Relaxed point defects in ZrCoGe (Pnma)

Each is one defect in a periodic cell, named by the atoms that it adds and removes. Nearby atoms may have rearranged, and its site needn't be the most stable one. Unless it was free, the lattice is the bulk crystal's, which may come from another functional.

One Zr vacancy (Co16Ge16Zr15, net moment 0.2 μB), relaxed in r2SCAN:
47
Lattice="-6.5423 0 7.1041 6.5423 0 7.1041 6.5423 8.0597 0" pbc="T T T"
Co 0.996 1.007 0.527
Zr 3.307 3.018 1.445
Zr 6.574 7.06 2.1
Ge 1.832 5.055 2.807
Ge 1.829 1.007 2.889
Co 4.266 5.054 3.048
Co 2.322 3.056 4.003
Co 8.864 7.019 4.003
Co 2.306 7.058 4.024
Ge 4.729 3.022 4.251
Ge 4.766 7.101 4.264
Zr 6.52 5.015 4.991
Zr -0.022 5.06 4.991
Zr -3.216 1.007 5.618
Zr 3.196 1.007 5.598
Zr 3.246 5.041 5.618
Ge 1.371 2.976 6.3
Ge 7.913 7.099 6.3
Ge 8.007 3.003 6.373
Ge 1.465 7.071 6.373
Co -1.035 3.044 6.61
Co 5.569 3.018 6.597
Co 5.507 7.031 6.61
Co 1.019 1.007 7.561
Co 0.992 5.032 7.559
Co 7.535 5.043 7.559
Ge -1.418 1.007 7.803
Ge 5.097 1.007 7.787
Ge 5.099 5.019 7.812
Ge -1.443 5.056 7.812
Zr 3.272 3.01 8.52
Zr 3.307 7.057 8.549
Zr 9.814 7.065 8.52
Zr 0.02 3.018 9.164
Zr 6.574 3.014 9.204
Zr 6.562 7.057 9.164
Ge 1.806 1.007 9.924
Ge 1.832 5.019 9.911
Co -2.265 1.007 10.145
Co 4.217 1.007 10.097
Co 4.266 5.02 10.152
Co 2.306 3.017 11.128
Ge 4.766 2.974 11.368
Ge 4.729 7.053 11.355
Zr -0.005 1.007 12.098
Zr 3.246 5.033 12.722
Co 5.569 7.057 13.701

One Co vacancy (Co15Ge16Zr16, net moment 2.5 μB), relaxed in r2SCAN:
47
Lattice="-6.5423 0 7.1041 6.5423 0 7.1041 6.5423 8.0597 0" pbc="T T T"
Zr 3.304 3.038 1.482
Zr 6.552 7.108 2.043
Ge 1.806 5.026 2.831
Ge 1.821 1.007 2.875
Co 4.261 5.034 3.058
Co 2.287 7.034 4.031
Co 2.3 3.038 4.065
Co 8.842 7.036 4.065
Ge 4.727 3.019 4.264
Ge 4.735 7.046 4.251
Zr -0.024 1.007 5.012
Zr 6.539 5.02 5.025
Zr -0.004 5.055 5.025
Zr -3.278 1.007 5.614
Zr 3.249 1.007 5.646
Zr 3.266 5.043 5.641
Ge 1.449 3.031 6.397
Ge 7.998 2.955 6.424
Ge 7.992 7.044 6.397
Ge 1.456 7.12 6.424
Co -0.963 3.026 6.601
Co 5.54 3.046 6.604
Co 5.579 7.048 6.601
Co 0.968 1.007 7.594
Co 7.521 5.009 7.592
Co 0.979 5.065 7.592
Ge -1.472 1.007 7.801
Ge 5.09 1.007 7.779
Ge -1.454 5.036 7.822
Ge 5.088 5.039 7.822
Zr 3.282 3.018 8.561
Zr 3.304 7.036 8.586
Zr 9.824 7.056 8.561
Zr 6.552 2.967 9.147
Zr 0.013 3.011 9.192
Zr 6.555 7.063 9.192
Ge 1.806 5.049 9.935
Ge 1.811 1.007 9.959
Co -2.285 1.007 10.146
Co 4.262 1.007 10.156
Co 4.261 5.04 10.162
Co 2.287 3.041 11.135
Ge 4.735 3.029 11.355
Ge 4.727 7.055 11.368
Zr -0.034 1.007 12.189
Zr 3.266 5.032 12.745
Co 5.54 7.028 13.708

One Ge vacancy (Co16Ge15Zr16, net moment 0.4 μB), relaxed in r2SCAN:
47
Lattice="-6.5423 0 7.1041 6.5423 0 7.1041 6.5423 8.0597 0" pbc="T T T"
Co 1.026 1.007 0.503
Zr 3.321 2.959 1.494
Zr 6.551 7.05 2.101
Ge 1.791 5.061 2.828
Ge 1.812 1.007 2.862
Co 4.219 5.047 3.063
Co 2.265 3.049 4.046
Co 8.807 7.026 4.046
Co 2.273 7.068 4.056
Ge 4.709 3.042 4.278
Ge 4.701 7.064 4.266
Zr -0.035 1.007 5.042
Zr -0.03 5.017 5.029
Zr 6.512 5.057 5.029
Zr -3.26 1.007 5.707
Zr 3.224 1.007 5.671
Zr 3.239 5.045 5.655
Ge 1.43 3.028 6.397
Ge 7.989 3.025 6.403
Ge 1.447 7.05 6.403
Ge 7.972 7.047 6.397
Co -1.033 2.958 6.649
Co 5.565 3.036 6.622
Co 5.51 7.116 6.649
Co 1.016 1.007 7.59
Co 0.954 5.041 7.608
Co 7.497 5.033 7.608
Ge 5.101 1.007 7.821
Ge -1.469 5.02 7.834
Ge 5.074 5.055 7.834
Zr 3.275 3.02 8.561
Zr 3.321 7.116 8.598
Zr 9.818 7.054 8.561
Zr -0.021 2.937 9.129
Zr 6.521 7.138 9.129
Zr 6.551 3.024 9.205
Ge 1.819 1.007 9.949
Ge 1.791 5.013 9.932
Co 4.242 1.007 10.16
Co 4.219 5.028 10.167
Co -2.337 1.007 10.288
Co 2.273 3.006 11.16
Ge 4.701 3.011 11.37
Ge 4.709 7.033 11.382
Zr -0.035 1.007 12.102
Zr 3.239 5.029 12.759
Co 5.565 7.039 13.726
